Relaxed structures from a DFT study of a free-standing (011) film of 10 cation layers cut from polar orthorhombic (Pca21) Hf0.5Zr0.5O2; polar axis c, Hf and Zr in alternate planes, bare

They can include metastable forms, forms that only their symmetry keeps from distorting, and reference structures, such as a clean host or a free molecule. Many lattices were held, and may come from another functional. Learned potentials proposed many of the starting structures, and made any amorphous part.

A film (10 Hf, 40 O and 10 Zr atoms), relaxed in r2SCAN+rVV10:
60
Lattice="5.2481 0 0 0.0182 7.1418 0 0 0 31.5" pbc="T T F"
O 2.572 6.615 7.014
O 4.152 3.22 7.729
Hf 3.175 1.265 7.778
Zr 2.73 4.803 7.834
O 4.974 0.49 7.864
O 1.663 3.027 8.015
O 1.323 5.297 9.308
Hf 0.143 3.505 9.393
O 3.948 5.23 9.36
O 3.186 0.877 9.671
Zr 0.029 6.972 9.744
O 0.612 1.678 10.145
O 3.902 3.323 10.996
Hf 2.741 5.215 11.22
O 1.278 3.713 11.309
Zr 2.362 1.834 11.381
O 4.364 6.424 11.538
O 1.618 6.888 11.566
O 3.724 1.529 12.921
Zr 4.991 3.454 12.991
O 1.125 1.817 13.108
O 3.196 4.613 13.119
Hf 0.092 7.123 13.218
O 0.621 5.143 13.605
O 4.002 6.885 14.738
O 1.38 0.025 14.895
Hf 2.726 1.633 14.852
O 4.434 2.907 14.93
Zr 2.399 5.284 14.974
O 1.779 3.314 15.372
O 3.699 5.081 16.555
O 3.254 1.11 16.742
Hf 0.06 3.524 16.723
O 1.081 5.347 16.678
Zr 5.019 6.976 16.685
O 0.635 1.564 17.151
O 3.987 3.317 18.312
O 1.344 3.583 18.481
Hf 2.71 5.163 18.521
Zr 2.397 1.74 18.551
O 4.424 6.422 18.569
O 1.767 6.896 18.894
O 3.744 1.487 20.097
Zr 5.027 3.432 20.198
O 1.124 1.779 20.299
Hf 0.117 7.081 20.302
O 3.257 4.616 20.39
O 0.694 5.123 20.742
O 3.99 6.816 21.809
Hf 2.739 1.543 22.048
O 1.272 0.033 22.132
O 4.443 2.825 22.115
Zr 2.469 5.312 22.37
O 1.8 3.299 22.554
Hf 0.149 3.492 23.729
Zr 5.039 7.04 23.702
O 3.225 0.828 23.814
O 3.901 4.998 23.764
O 1.11 5.34 23.971
O 0.387 1.678 24.486

A film (10 Hf, 40 O and 10 Zr atoms), relaxed in r2SCAN+rVV10:
60
Lattice="5.2481 0 0 0.0182 7.1418 0 0 0 30.7" pbc="T T F"
O 2.714 1.529 6.997
O 2.704 5.153 7.003
O 0.263 1.537 7.059
O 0.267 5.145 7.071
Zr 1.564 3.329 7.385
Hf 1.573 6.923 7.409
Hf 4.127 1.547 8.535
Zr 4.125 5.133 8.53
O 3.007 3.325 8.784
O 2.99 6.93 8.836
O 0.282 3.319 8.947
O 0.271 6.93 8.949
O 4.454 1.578 10.673
O 4.491 5.103 10.68
O 1.731 1.571 10.827
O 1.777 5.105 10.799
Hf 0.707 3.35 11.026
Zr 0.743 6.902 11.024
Zr 3.222 1.562 12.319
Hf 3.254 5.113 12.315
O 2.224 6.893 12.523
O 2.169 3.358 12.556
O 4.708 3.355 12.624
O 4.748 6.891 12.632
O 3.766 1.536 14.389
O 3.743 5.14 14.381
O 1.064 1.532 14.47
O 1.03 5.141 14.503
Zr 0.025 3.33 14.682
Hf 5.257 6.919 14.687
Hf 2.535 1.54 16.013
Zr 2.518 5.13 16.019
O 1.514 3.319 16.197
O 1.479 6.928 16.231
O 4.049 3.319 16.319
O 4.025 6.923 16.311
O 3.045 1.569 18.068
O 0.377 5.102 18.145
O 3.086 5.105 18.076
O 0.322 1.567 18.177
Hf 4.541 3.347 18.385
Zr 4.572 6.898 18.38
Zr 1.804 1.557 19.677
Hf 1.839 5.109 19.675
O 0.77 3.354 19.901
O 0.816 6.888 19.873
O 3.306 3.356 20.02
O 3.342 6.883 20.028
O 2.279 1.529 21.752
O 2.269 5.14 21.753
O 4.809 1.529 21.865
O 4.792 5.135 21.916
Zr 3.675 3.326 22.17
Hf 3.673 6.913 22.166
Hf 0.978 1.536 23.292
Zr 0.989 5.13 23.316
O 2.287 3.315 23.63
O 2.29 6.921 23.642
O 5.097 3.307 23.697
O 5.087 6.93 23.703

A film (10 Hf, 40 O and 10 Zr atoms), relaxed in r2SCAN+rVV10:
60
Lattice="5.2481 0 0 0.0182 7.1418 0 0 0 30.7" pbc="T T F"
O 2.781 1.543 6.992
O 2.773 5.165 6.998
O 0.331 1.55 7.053
O 0.336 5.159 7.064
Zr 1.633 3.343 7.381
Hf 1.641 6.936 7.405
Hf 4.194 1.559 8.528
Zr 4.193 5.146 8.524
O 3.076 3.338 8.779
O 3.059 6.943 8.829
O 0.349 3.333 8.942
O 0.338 6.943 8.944
O 4.513 1.59 10.668
O 4.549 5.117 10.677
O 1.789 1.583 10.822
O 1.834 5.118 10.794
Hf 0.764 3.363 11.025
Zr 0.798 6.915 11.023
Zr 3.278 1.574 12.312
Hf 3.308 5.125 12.309
O 2.277 6.906 12.52
O 2.224 3.37 12.55
O 4.761 3.368 12.623
O 4.799 6.904 12.63
O 3.804 1.55 14.388
O 3.78 5.154 14.379
O 1.099 1.546 14.471
O 1.065 5.153 14.503
Zr 0.058 3.342 14.687
Hf 0.042 6.932 14.691
Hf 2.566 1.553 16.01
Zr 2.55 5.143 16.015
O 1.542 3.332 16.199
O 1.51 6.94 16.231
O 4.075 3.333 16.321
O 4.053 6.937 16.313
O 3.058 1.582 18.071
O 3.096 5.119 18.079
O 0.332 1.58 18.182
O 0.385 5.115 18.151
Hf 4.55 3.36 18.392
Zr 4.581 6.911 18.389
Zr 1.812 1.571 19.678
Hf 1.846 5.123 19.677
O 0.776 3.367 19.907
O 0.821 6.902 19.879
O 3.309 3.369 20.024
O 3.345 6.896 20.033
O 2.275 1.543 21.757
O 2.266 5.153 21.758
O 4.803 1.543 21.871
O 4.787 5.148 21.922
Zr 3.67 3.34 22.176
Hf 3.668 6.926 22.172
Hf 0.973 1.55 23.296
Zr 0.984 5.143 23.32
O 2.281 3.328 23.636
O 2.284 6.935 23.648
O 5.092 3.32 23.703
O 5.082 6.944 23.708
